Relaxed structures from a DFT study of rutile TiO2; (111) film strained 25% of the way to the lattice of RhO2

They can include metastable forms, forms that only their symmetry keeps from distorting, and reference structures, such as a clean host or a free molecule. Many lattices were held, and may come from another functional. Learned potentials proposed many of the starting structures, and made any amorphous part.

A crystal, started in the rutile structure (TiO2), relaxed in PBEsol while clamped as a (111) film:
{"group": "C2/m", "cell": {"a": 6.492, "b": 6.451, "c": 2.947, "beta": 90.1}, "sites": [["O", "4g", 0, 0.1956, 0], ["O", "4i", 0.1957, 0.5, 0.5004], ["Ti", "2b", 0, 0.5, 0], ["Ti", "2c", 0, 0, 0.5]]}

A crystal, started in the rutile structure (TiO2), relaxed in PBEsol while clamped as a (111) film:
{"group": "C2/m", "cell": {"a": 13.455, "b": 6.451, "c": 6.501, "beta": 118.86}, "sites": [["O", "4g", 0, 0.1956, 0], ["O", "4h", 0, 0.3044, 0.5], ["O", "4i", 0.1246, 0, 0.8208], ["O", "4i", 0.1246, 0.5, 0.9284], ["O", "4i", 0.1252, 0.5, 0.32], ["O", "4i", 0.1252, 0, 0.4303], ["O", "8j", 0.25, 0.3044, 0.7501], ["Ti", "2b", 0, 0.5, 0], ["Ti", "2c", 0, 0, 0.5], ["Ti", "4i", 0.125, 0, 0.1343], ["Ti", "4i", 0.125, 0.5, 0.6157], ["Ti", "4i", 0.25, 0.5, 0.2372]]}

A crystal, started in the rutile structure (TiO2), relaxed in r2SCAN+rVV10 while clamped as a (111) film:
{"group": "C2/m", "cell": {"a": 13.483, "b": 6.443, "c": 6.483, "beta": 118.66}, "sites": [["O", "4g", 0, 0.1957, 0], ["O", "4h", 0, 0.3043, 0.5], ["O", "4i", 0.1248, 0, 0.8209], ["O", "4i", 0.125, 0.5, 0.9289], ["O", "4i", 0.125, 0.5, 0.3204], ["O", "4i", 0.1251, 0, 0.4297], ["O", "8j", 0.25, 0.3043, 0.75], ["Ti", "2b", 0, 0.5, 0], ["Ti", "2c", 0, 0, 0.5], ["Ti", "4i", 0.125, 0, 0.1292], ["Ti", "4i", 0.125, 0.5, 0.6208], ["Ti", "4i", 0.25, 0.5, 0.2441]]}

A crystal, started in the rutile structure (TiO2), relaxed in LDA while clamped as a (111) film:
{"group": "C2/m", "cell": {"a": 6.435, "b": 6.393, "c": 2.927, "beta": 90.09}, "sites": [["O", "4g", 0, 0.196, 0], ["O", "4i", 0.1962, 0.5, 0.5003], ["Ti", "2b", 0, 0.5, 0], ["Ti", "2c", 0, 0, 0.5]]}
